Relaxed structures from a DFT study of B on In's site at the inversion domain boundary of the type IDB* on (10-10) in InN (P63mc)

They can include metastable forms and reference structures, such as a clean host or a free molecule. Learned potentials proposed many of the starting structures, and made any amorphous part.

A guest at one site (BIn143N144), relaxed in r2SCAN:
288
Lattice="10.6427 0 0 0 11.4441 0 0 0 36.9844" pbc="T T T"
N 0 3.603 0.914
In 0 5.75 0.949
In 3.432 11.432 0.937
In 7.211 11.432 0.937
N 3.492 3.501 1
N 7.151 3.501 1
In 3.516 5.705 0.979
In 7.127 5.705 0.979
N 3.539 9.282 0.983
N 7.105 9.282 0.983
N 0 9.75 1.13
B 0 11.26 1.466
N 1.347 0.483 1.867
N 9.296 0.483 1.867
N 5.322 0.648 1.928
In 1.668 2.732 1.923
In 8.975 2.732 1.923
In 5.322 2.826 1.956
N 5.322 6.385 1.97
N 1.753 6.486 1.979
N 8.89 6.486 1.979
In 5.322 8.567 1.973
In 1.743 8.664 1.992
In 8.9 8.664 1.992
N 1.757 3.497 3.963
N 5.322 3.521 4.007
N 8.886 3.497 3.963
In 1.766 5.688 3.994
In 5.322 5.692 4.018
In 8.877 5.688 3.994
N 5.322 9.239 4.027
In 1.715 11.407 4.015
In 5.322 11.409 3.983
In 8.928 11.407 4.015
N 1.767 9.249 4.063
N 8.876 9.249 4.063
N 3.523 0.66 4.974
N 7.121 0.66 4.974
In 0 2.843 5.041
In 3.536 2.835 4.999
In 7.107 2.835 4.999
N 0 6.358 5.046
N 3.538 6.37 5.033
N 7.105 6.37 5.033
In 3.548 8.54 5.038
In 7.095 8.54 5.038
N 0 0.68 5.084
In 0 8.525 5.064
N 0 3.538 7.088
N 3.541 3.529 7.057
N 7.102 3.529 7.057
In 0 5.7 7.111
In 3.545 5.696 7.094
In 7.098 5.696 7.094
N 0 9.252 7.103
N 3.548 9.261 7.082
N 7.095 9.261 7.082
In 0 11.417 7.123
In 3.54 11.426 7.059
In 7.103 11.426 7.059
N 5.322 0.657 8.047
N 1.785 0.653 8.088
N 8.858 0.653 8.088
In 1.777 2.86 8.081
In 5.322 2.864 8.057
In 8.866 2.86 8.081
N 1.778 6.377 8.096
N 5.322 6.376 8.083
N 8.865 6.377 8.096
In 1.781 8.585 8.095
In 5.322 8.589 8.085
In 8.862 8.585 8.095
In 5.322 0.639 10.223
N 1.775 2.849 10.242
N 5.322 2.847 10.222
N 8.868 2.849 10.242
In 5.322 6.363 10.249
N 5.322 8.57 10.245
In 1.779 0.641 10.252
In 8.864 0.641 10.252
In 1.776 6.362 10.259
In 8.868 6.362 10.259
N 1.776 8.57 10.254
N 8.867 8.57 10.254
In 0 3.524 11.237
In 3.553 3.522 11.232
In 7.091 3.522 11.232
In 0 9.248 11.243
In 3.551 9.249 11.243
In 7.092 9.248 11.243
N 3.556 11.415 11.248
N 7.087 11.415 11.248
N 0 5.69 11.258
N 3.551 5.689 11.256
N 7.092 5.689 11.256
N 0 11.415 11.25
In 0 0.678 13.304
In 3.551 0.678 13.301
In 7.092 0.678 13.301
N 0 2.846 13.296
N 3.55 2.846 13.292
N 7.093 2.846 13.292
In 0 6.4 13.309
In 3.549 6.399 13.307
In 7.094 6.399 13.307
N 0 8.569 13.301
N 3.549 8.568 13.3
N 7.094 8.568 13.3
In 1.775 3.536 14.319
In 5.322 3.536 14.322
In 8.868 3.536 14.319
N 1.775 5.708 14.326
N 5.322 5.708 14.328
N 8.868 5.708 14.326
In 1.775 9.259 14.324
In 5.322 9.258 14.326
In 8.868 9.259 14.324
N 1.776 11.432 14.321
N 5.322 11.431 14.326
N 8.867 11.432 14.321
In 1.775 0.684 16.374
In 5.322 0.684 16.377
In 8.868 0.684 16.374
N 1.775 2.855 16.372
N 5.322 2.855 16.374
N 8.869 2.855 16.372
In 1.774 6.405 16.377
In 5.322 6.405 16.379
In 8.869 6.405 16.377
N 1.774 8.577 16.376
N 5.322 8.577 16.378
N 8.869 8.577 16.376
In 0 3.547 17.399
In 3.548 3.547 17.401
In 7.096 3.547 17.401
N 0 5.719 17.403
N 3.548 5.719 17.404
N 7.096 5.719 17.404
In 0 9.269 17.402
In 3.548 9.269 17.403
In 7.096 9.269 17.403
N 0 11.441 17.4
N 3.547 11.441 17.402
N 7.096 11.441 17.402
In 0 0.692 19.451
In 3.548 0.692 19.453
In 7.096 0.692 19.453
N 0 2.864 19.45
N 3.548 2.864 19.452
N 7.096 2.864 19.452
In 0 6.414 19.454
In 3.548 6.414 19.455
In 7.096 6.414 19.454
N 0 8.586 19.453
N 3.548 8.586 19.454
N 7.096 8.586 19.454
N 1.773 0.007 20.479
N 5.322 0.007 20.479
N 8.87 0.007 20.479
In 1.774 3.557 20.478
In 5.322 3.557 20.478
In 8.87 3.557 20.478
N 1.774 5.729 20.481
N 5.322 5.729 20.481
N 8.869 5.729 20.481
In 1.774 9.279 20.48
In 5.322 9.279 20.48
In 8.87 9.279 20.48
In 1.774 0.701 22.531
In 5.322 0.701 22.531
In 8.87 0.701 22.531
N 1.774 2.874 22.529
N 5.322 2.873 22.529
N 8.869 2.874 22.529
In 1.774 6.423 22.533
In 5.322 6.423 22.533
In 8.869 6.423 22.533
N 1.774 8.596 22.531
N 5.322 8.596 22.531
N 8.869 8.596 22.531
In 3.548 3.57 23.55
In 7.095 3.57 23.55
N 0 0.018 23.557
N 3.548 0.017 23.555
N 7.096 0.017 23.555
In 0 3.571 23.551
N 0 5.739 23.558
N 3.548 5.739 23.557
N 7.095 5.739 23.557
In 0 9.293 23.552
In 3.548 9.293 23.552
In 7.096 9.293 23.552
In 0 0.709 25.616
In 3.548 0.709 25.614
In 7.095 0.709 25.614
N 0 2.876 25.603
N 3.548 2.875 25.602
N 7.095 2.875 25.602
In 0 6.432 25.616
In 3.548 6.431 25.616
In 7.095 6.431 25.616
N 0 8.598 25.604
N 3.547 8.597 25.604
N 7.096 8.597 25.604
N 1.775 0.037 26.608
N 5.322 0.034 26.605
N 8.869 0.037 26.608
In 1.775 3.553 26.607
In 5.322 3.554 26.607
In 8.869 3.553 26.607
N 1.774 5.761 26.61
N 5.322 5.762 26.611
N 8.869 5.761 26.61
In 1.774 9.275 26.61
In 5.322 9.271 26.609
In 8.869 9.275 26.61
In 1.776 0.067 28.773
In 5.322 0.064 28.767
In 8.868 0.067 28.773
N 1.776 3.582 28.768
N 5.322 3.581 28.767
N 8.868 3.582 28.768
In 1.775 5.789 28.774
In 5.322 5.787 28.777
In 8.869 5.789 28.774
N 1.775 9.303 28.771
N 5.322 9.3 28.772
N 8.869 9.303 28.771
N 0 0.745 29.768
N 3.552 0.742 29.771
N 7.091 0.742 29.771
In 0 2.91 29.761
In 3.549 2.908 29.764
In 7.095 2.908 29.764
N 0 6.47 29.773
N 3.547 6.465 29.779
N 7.096 6.465 29.779
In 0 8.637 29.77
In 3.546 8.631 29.77
In 7.097 8.631 29.77
In 3.551 0.046 31.827
In 7.093 0.046 31.827
In 0 0.064 31.83
N 0 3.608 31.813
N 3.552 3.604 31.819
N 7.092 3.604 31.819
In 0 5.774 31.826
In 3.544 5.771 31.835
In 7.099 5.771 31.835
N 0 9.336 31.825
N 3.544 9.32 31.829
N 7.099 9.32 31.829
N 1.786 0.752 32.826
N 8.857 0.752 32.826
In 1.773 2.923 32.842
In 5.322 2.907 32.842
In 8.87 2.923 32.842
In 5.322 8.635 32.846
N 5.322 0.734 32.86
N 1.77 6.476 32.85
N 5.322 6.463 32.852
N 8.874 6.476 32.85
In 1.764 8.647 32.86
In 8.879 8.647 32.86
In 5.322 0.043 34.913
In 1.738 0.077 34.898
In 8.906 0.077 34.898
N 1.765 3.642 34.886
N 5.322 3.587 34.902
N 8.878 3.642 34.886
In 1.743 5.813 34.909
In 5.322 5.756 34.895
In 8.901 5.813 34.909
N 1.782 9.338 34.915
N 5.322 9.312 34.906
N 8.861 9.338 34.915
N 0 0.715 35.901
N 3.534 0.738 35.917
N 7.109 0.738 35.917
In 0 2.828 35.871
In 3.528 2.907 35.896
In 7.116 2.907 35.896
N 3.547 6.434 35.929
N 7.096 6.434 35.929
In 3.546 8.604 35.91
In 7.097 8.605 35.909
N 0 6.613 35.957
In 0 8.83 36.005

A guest at one site (BIn143N144), relaxed in r2SCAN:
288
Lattice="10.6427 0 0 0 11.4441 0 0 0 36.9844" pbc="T T T"
In 3.437 0.018 0.953
In 7.206 0.018 0.953
B 0 0.451 0.96
N 3.53 3.532 0.981
N 7.114 3.532 0.981
N 0 3.672 0.966
In 3.54 5.72 0.978
In 7.103 5.721 0.978
In 0 5.815 0.968
N 0 9.338 0.969
N 3.537 9.309 0.979
N 7.106 9.309 0.979
N 1.35 0.653 1.731
N 9.293 0.653 1.731
N 5.322 0.677 1.929
In 1.713 2.861 1.944
In 8.93 2.861 1.944
In 5.322 2.85 1.978
N 1.789 6.441 1.989
N 5.322 6.428 1.971
N 8.854 6.441 1.989
In 1.724 8.625 1.952
In 5.322 8.609 1.971
In 8.919 8.626 1.952
In 1.676 0.014 3.884
In 8.967 0.014 3.884
N 1.765 3.542 3.993
N 8.878 3.542 3.993
N 5.322 3.564 4.017
In 1.773 5.726 4.014
In 5.322 5.74 4.022
In 8.87 5.726 4.014
N 1.766 9.303 4.01
N 5.322 9.277 4.024
N 8.877 9.303 4.01
In 5.322 11.442 3.983
N 3.49 0.685 4.921
N 7.154 0.685 4.921
N 0 0.712 5.028
In 0 2.872 5.038
In 3.539 2.857 5.006
In 7.104 2.857 5.006
N 0 6.416 5.041
N 3.542 6.423 5.038
N 7.101 6.423 5.038
In 0 8.587 5.025
In 3.534 8.595 5.016
In 7.109 8.595 5.016
In 3.527 0.014 7.019
In 7.116 0.014 7.019
In 0 0.004 7.074
N 0 3.575 7.081
N 3.542 3.563 7.058
N 7.101 3.563 7.058
In 0 5.74 7.1
In 3.547 5.733 7.089
In 7.096 5.733 7.089
N 0 9.284 7.08
N 3.544 9.295 7.07
N 7.099 9.295 7.07
N 5.322 0.683 8.008
N 1.777 0.686 8.061
N 8.866 0.686 8.061
In 1.775 2.892 8.075
In 5.322 2.891 8.052
In 8.868 2.892 8.075
N 1.778 6.407 8.09
N 5.322 6.41 8.08
N 8.866 6.407 8.09
In 1.777 8.616 8.082
In 5.322 8.623 8.068
In 8.866 8.616 8.082
In 5.322 0.649 10.193
In 1.777 0.657 10.229
In 8.867 0.657 10.229
N 1.774 2.865 10.236
N 5.322 2.857 10.215
N 8.869 2.865 10.236
In 5.322 6.39 10.242
N 1.775 8.592 10.245
N 5.322 8.596 10.234
N 8.869 8.592 10.245
In 1.775 6.385 10.251
In 8.868 6.385 10.251
In 0 3.54 11.232
In 3.553 3.537 11.225
In 7.09 3.537 11.225
N 3.552 5.705 11.249
N 7.091 5.705 11.249
In 0 9.266 11.237
In 3.55 9.267 11.234
In 7.093 9.267 11.234
N 0 11.433 11.238
N 3.556 11.434 11.23
N 7.087 11.434 11.23
N 0 5.707 11.252
In 0 0.688 13.294
In 3.552 0.688 13.288
In 7.091 0.688 13.288
N 0 2.857 13.292
N 3.55 2.857 13.287
N 7.093 2.857 13.287
In 0 6.41 13.304
In 3.549 6.409 13.301
In 7.094 6.409 13.301
N 0 8.58 13.296
N 3.549 8.579 13.293
N 7.094 8.579 13.293
In 1.776 3.543 14.316
In 5.322 3.543 14.318
In 8.867 3.543 14.316
N 1.775 5.716 14.324
N 5.322 5.717 14.326
N 8.868 5.716 14.324
In 1.775 9.267 14.32
In 5.322 9.266 14.321
In 8.868 9.267 14.32
N 1.777 11.441 14.315
N 5.322 11.439 14.318
N 8.866 11.441 14.315
In 1.775 0.685 16.371
In 5.322 0.685 16.372
In 8.868 0.685 16.371
N 1.775 2.857 16.371
N 5.322 2.857 16.372
N 8.869 2.857 16.371
In 1.774 6.407 16.376
In 5.322 6.407 16.377
In 8.869 6.407 16.376
N 1.774 8.58 16.374
N 5.322 8.58 16.375
N 8.869 8.58 16.374
In 0 3.545 17.4
In 3.548 3.545 17.402
In 7.095 3.545 17.402
N 0 5.718 17.405
N 3.548 5.718 17.406
N 7.095 5.718 17.406
In 0 9.269 17.403
In 3.548 9.268 17.404
In 7.095 9.269 17.404
N 0 11.442 17.402
N 3.548 11.441 17.404
N 7.095 11.441 17.404
In 0 0.685 19.456
In 3.548 0.686 19.457
In 7.095 0.686 19.457
N 0 2.858 19.453
N 3.548 2.858 19.454
N 7.095 2.858 19.454
In 0 6.408 19.457
In 3.548 6.408 19.457
In 7.095 6.408 19.457
N 0 8.581 19.456
N 3.548 8.581 19.457
N 7.095 8.581 19.457
N 1.774 -0.001 20.489
N 5.322 -0.001 20.489
N 8.869 -0.001 20.489
In 1.774 3.547 20.483
In 5.322 3.548 20.483
In 8.869 3.547 20.483
N 1.774 5.72 20.486
N 5.322 5.72 20.487
N 8.869 5.72 20.486
In 1.774 9.27 20.485
In 5.322 9.271 20.485
In 8.869 9.27 20.485
In 1.775 0.686 22.544
In 5.322 0.686 22.544
In 8.868 0.686 22.544
N 1.775 2.859 22.536
N 5.322 2.859 22.536
N 8.868 2.859 22.536
In 1.775 6.408 22.54
In 5.322 6.408 22.54
In 8.869 6.408 22.54
N 1.775 8.582 22.539
N 5.322 8.582 22.538
N 8.868 8.582 22.539
N 0 0.001 23.573
N 3.549 0.001 23.577
N 7.094 0.001 23.577
In 0 3.553 23.557
In 3.548 3.553 23.559
In 7.095 3.553 23.559
N 0 5.722 23.566
N 3.548 5.723 23.568
N 7.095 5.723 23.568
In 0 9.275 23.56
In 3.549 9.275 23.563
In 7.094 9.275 23.563
In 0 0.685 25.634
In 3.55 0.684 25.64
In 7.093 0.684 25.64
N 0 2.851 25.609
N 3.549 2.851 25.612
N 7.094 2.851 25.612
In 0 6.408 25.626
In 3.55 6.41 25.628
In 7.094 6.41 25.628
N 0 8.576 25.614
N 3.551 8.578 25.618
N 7.092 8.578 25.618
N 1.773 0.016 26.638
N 8.87 0.016 26.638
In 1.774 3.525 26.614
In 5.322 3.523 26.62
In 8.869 3.525 26.614
N 1.774 5.733 26.62
N 5.322 5.731 26.624
N 8.869 5.733 26.62
In 1.774 9.251 26.621
In 5.322 9.257 26.63
In 8.869 9.251 26.621
N 5.322 0.022 26.656
In 1.772 0.025 28.805
In 5.322 0.026 28.829
In 8.871 0.025 28.805
N 1.774 3.54 28.778
N 5.322 3.537 28.786
N 8.869 3.54 28.778
In 1.774 5.75 28.782
In 5.322 5.75 28.787
In 8.869 5.75 28.782
N 1.774 9.263 28.783
N 5.322 9.266 28.794
N 8.87 9.263 28.783
N 0 0.699 29.823
N 3.536 0.697 29.835
N 7.107 0.697 29.835
In 0 2.867 29.775
In 3.544 2.864 29.779
In 7.099 2.864 29.779
N 0 6.423 29.785
N 3.547 6.425 29.787
N 7.096 6.425 29.787
In 0 8.589 29.778
In 3.545 8.593 29.785
In 7.099 8.593 29.785
N 3.538 3.549 31.839
N 7.105 3.549 31.839
N 0 3.555 31.832
In 0 5.726 31.837
In 3.543 5.721 31.837
In 7.1 5.721 31.837
N 0 9.274 31.833
N 3.54 9.282 31.842
N 7.103 9.282 31.842
In 3.521 0.004 31.9
In 7.122 0.004 31.9
In 0 11.439 31.88
In 5.322 2.866 32.85
N 5.322 6.42 32.842
N 5.322 0.696 32.876
In 1.763 2.857 32.865
In 8.88 2.857 32.865
N 1.774 6.422 32.853
N 8.869 6.422 32.853
In 1.768 8.598 32.872
In 5.322 8.593 32.851
In 8.875 8.598 32.872
N 1.738 0.685 32.97
N 8.906 0.685 32.97
N 1.753 3.54 34.914
N 8.89 3.54 34.914
N 5.322 3.572 34.894
In 1.762 5.723 34.899
In 5.322 5.743 34.894
In 8.881 5.723 34.899
N 1.763 9.302 34.912
N 5.322 9.271 34.906
N 8.88 9.302 34.912
In 5.322 11.439 34.921
In 1.712 0.013 35.057
In 8.931 0.013 35.057
N 3.548 0.715 35.918
N 7.095 0.715 35.918
In 3.551 2.877 35.908
In 7.092 2.877 35.908
N 0 6.439 35.892
N 3.542 6.417 35.913
N 7.102 6.417 35.913
In 3.537 8.591 35.922
In 7.107 8.591 35.922
In 0 2.866 35.978
In 0 8.621 35.972
N 0 0.655 36.402

A guest at one site (BIn143N144), relaxed in r2SCAN:
288
Lattice="10.6427 0 0 0 11.4441 0 0 0 36.9844" pbc="T T T"
In 3.455 0.018 0.956
In 7.19 0.018 0.956
N 3.509 3.541 0.995
N 7.137 3.541 0.995
N 0.001 3.634 0.97
In 3.519 5.735 0.987
In 7.127 5.735 0.987
In 0.002 5.77 0.97
N 3.547 9.302 0.966
N 7.098 9.302 0.966
N 0.002 9.763 0.966
B 0.002 11.439 0.951
N 1.394 0.553 1.751
N 9.251 0.553 1.751
N 5.323 0.69 1.932
In 1.7 2.765 1.934
In 8.945 2.765 1.934
In 1.714 8.728 1.942
In 8.932 8.728 1.942
In 5.323 2.867 1.97
N 5.323 6.418 1.969
N 1.755 6.536 1.964
N 8.891 6.536 1.964
In 5.323 8.596 1.972
In 1.69 0.015 3.905
In 8.956 0.015 3.905
In 5.323 0.008 3.985
N 1.765 3.551 3.963
N 5.323 3.563 4.016
N 8.881 3.551 3.963
In 1.768 5.741 3.983
In 5.323 5.734 4.021
In 8.877 5.741 3.983
N 1.76 9.299 4.018
N 5.323 9.282 4.019
N 8.886 9.299 4.018
N 3.498 0.692 4.937
N 7.148 0.692 4.937
N 0.001 0.724 5.031
In 0.001 2.887 5.024
In 3.533 2.866 4.997
In 7.113 2.866 4.997
N 0.001 6.408 5.033
N 3.537 6.42 5.024
N 7.108 6.42 5.024
In 0.001 8.578 5.036
In 3.537 8.592 5.012
In 7.109 8.592 5.012
In 3.531 0.017 7.026
In 7.114 0.017 7.026
In 0.001 0.012 7.073
N 0.001 3.574 7.075
N 3.542 3.565 7.052
N 7.104 3.565 7.052
In 0.001 5.738 7.094
In 3.545 5.734 7.081
In 7.101 5.734 7.081
N 0.001 9.29 7.082
N 3.545 9.296 7.063
N 7.101 9.296 7.063
N 5.323 0.685 8.017
In 5.323 2.893 8.046
N 1.779 0.686 8.065
N 8.866 0.686 8.065
In 1.776 2.893 8.071
In 8.869 2.893 8.071
N 1.778 6.411 8.084
N 5.323 6.412 8.07
N 8.868 6.411 8.084
In 1.779 8.62 8.08
In 5.323 8.625 8.063
In 8.866 8.62 8.08
In 1.778 0.66 10.231
In 5.323 0.656 10.198
In 8.868 0.66 10.231
N 1.775 2.869 10.233
N 5.323 2.864 10.212
N 8.87 2.869 10.234
In 1.776 6.387 10.247
In 5.323 6.39 10.234
In 8.869 6.387 10.247
N 1.776 8.595 10.243
N 5.323 8.598 10.229
N 8.869 8.595 10.243
In 0.001 3.543 11.23
In 3.554 3.541 11.223
In 7.091 3.541 11.223
N 0.001 5.711 11.25
N 3.553 5.709 11.245
N 7.092 5.709 11.245
In 0.001 9.269 11.236
In 3.552 9.269 11.232
In 7.093 9.269 11.232
N 0.001 11.436 11.24
N 3.557 11.437 11.232
N 7.089 11.437 11.232
In 0.001 0.692 13.295
In 3.553 0.691 13.289
In 7.093 0.691 13.289
N 0.001 2.861 13.291
N 3.551 2.861 13.285
N 7.095 2.861 13.285
In 0.001 6.413 13.302
In 3.55 6.412 13.299
In 7.095 6.412 13.298
N 0.001 8.583 13.295
N 3.55 8.582 13.292
N 7.095 8.582 13.292
N 1.778 0 14.316
N 8.868 0 14.316
In 1.777 3.546 14.316
In 5.323 3.547 14.317
In 8.869 3.546 14.316
N 1.777 5.72 14.323
N 5.323 5.72 14.324
N 8.869 5.72 14.323
In 1.777 9.27 14.32
In 5.323 9.269 14.321
In 8.869 9.27 14.32
N 5.323 11.443 14.319
In 1.776 0.688 16.372
In 5.323 0.688 16.373
In 8.869 0.688 16.372
N 1.776 2.861 16.371
N 5.323 2.861 16.372
N 8.87 2.861 16.371
In 1.776 6.41 16.376
In 5.323 6.41 16.376
In 8.87 6.41 16.376
N 1.776 8.583 16.374
N 5.323 8.583 16.375
N 8.87 8.583 16.374
N 0.001 0 17.403
N 3.549 0 17.404
N 7.097 0 17.404
In 0.001 3.548 17.401
In 3.549 3.548 17.402
In 7.097 3.548 17.402
N 0.001 5.721 17.405
N 3.549 5.721 17.406
N 7.097 5.721 17.406
In 0.001 9.271 17.403
In 3.549 9.271 17.404
In 7.097 9.271 17.404
In 0.001 0.688 19.457
In 3.549 0.688 19.458
In 7.097 0.688 19.458
N 0.001 2.861 19.454
N 3.549 2.861 19.455
N 7.096 2.861 19.455
In 0.001 6.41 19.458
In 3.549 6.41 19.458
In 7.097 6.41 19.458
N 0.001 8.584 19.457
N 3.549 8.583 19.457
N 7.096 8.583 19.457
N 1.775 0.001 20.49
N 5.323 0.001 20.49
N 8.87 0.001 20.49
In 1.775 3.55 20.485
In 5.323 3.55 20.485
In 8.87 3.55 20.485
N 1.775 5.723 20.488
N 5.323 5.723 20.488
N 8.87 5.723 20.488
In 1.775 9.273 20.486
In 5.323 9.273 20.486
In 8.87 9.273 20.486
In 1.776 0.688 22.545
In 5.323 0.688 22.545
In 8.869 0.688 22.545
N 1.776 2.861 22.538
N 5.323 2.861 22.538
N 8.869 2.861 22.538
In 1.776 6.41 22.542
In 5.323 6.41 22.542
In 8.87 6.41 22.542
N 1.776 8.584 22.54
N 5.323 8.584 22.54
N 8.869 8.584 22.54
N 0.002 0.002 23.573
N 3.55 0.003 23.578
N 7.096 0.003 23.578
In 0.002 3.554 23.56
In 3.55 3.555 23.562
In 7.096 3.555 23.562
N 0.002 5.724 23.569
N 3.55 5.725 23.571
N 7.096 5.725 23.571
In 0.002 9.277 23.562
In 3.55 9.277 23.565
In 7.096 9.277 23.565
In 0.002 0.686 25.635
In 3.552 0.686 25.641
In 7.094 0.686 25.641
N 0.002 2.853 25.613
N 3.551 2.853 25.616
N 7.095 2.853 25.616
In 0.002 6.409 25.629
In 3.551 6.41 25.632
In 7.095 6.41 25.632
N 0.002 8.577 25.615
N 3.552 8.578 25.619
N 7.094 8.578 25.619
N 1.775 0.017 26.638
N 8.871 0.017 26.638
In 1.776 3.526 26.619
In 5.323 3.525 26.627
In 8.87 3.526 26.619
N 1.776 5.734 26.625
N 5.323 5.733 26.632
N 8.87 5.734 26.625
In 1.775 9.251 26.622
In 5.323 9.257 26.632
In 8.871 9.251 26.622
N 5.323 0.022 26.655
In 1.774 0.027 28.805
In 5.323 0.028 28.827
In 8.872 0.027 28.805
N 1.775 3.541 28.783
N 5.323 3.539 28.794
N 8.871 3.541 28.783
In 1.776 5.751 28.788
In 5.323 5.75 28.796
In 8.87 5.751 28.788
N 1.775 9.264 28.785
N 5.323 9.266 28.796
N 8.871 9.264 28.785
N 0.002 0.699 29.821
N 3.539 0.699 29.832
N 7.107 0.699 29.832
In 0.002 2.867 29.78
In 3.544 2.866 29.787
In 7.101 2.866 29.787
N 0.002 6.425 29.791
N 3.547 6.425 29.797
N 7.099 6.425 29.797
In 0.002 8.592 29.782
In 3.545 8.594 29.787
In 7.101 8.594 29.787
N 3.538 3.55 31.849
N 7.108 3.55 31.849
N 0.002 3.554 31.836
In 0.002 5.723 31.841
In 3.543 5.721 31.849
In 7.103 5.721 31.849
N 0.002 9.276 31.839
N 3.539 9.281 31.845
N 7.107 9.281 31.845
In 0.002 -0.001 31.879
In 3.523 0.006 31.895
In 7.122 0.006 31.895
In 5.323 8.595 32.85
N 5.323 0.695 32.872
In 1.762 2.866 32.881
In 5.323 2.865 32.856
In 8.884 2.866 32.881
N 1.77 6.415 32.869
N 5.323 6.422 32.85
N 8.876 6.415 32.869
In 1.768 8.591 32.874
In 8.878 8.591 32.874
N 1.744 0.691 32.958
N 8.902 0.691 32.958
In 5.323 0.006 34.921
N 1.73 3.545 34.936
N 8.916 3.545 34.936
N 5.323 3.568 34.902
In 1.742 5.734 34.924
In 5.323 5.735 34.9
In 8.903 5.734 34.924
N 1.777 9.295 34.914
N 5.323 9.277 34.902
N 8.869 9.295 34.914
In 1.725 0.01 35.037
In 8.921 0.01 35.037
N 3.55 0.723 35.917
N 7.095 0.723 35.917
In 3.544 2.888 35.917
In 7.101 2.888 35.917
N 3.541 6.409 35.916
N 7.105 6.409 35.916
N 0.002 6.53 35.939
In 3.548 8.581 35.916
In 7.097 8.581 35.916
In 0.002 2.767 36.004
In 0.002 8.718 35.987
N 0.002 0.552 36.365
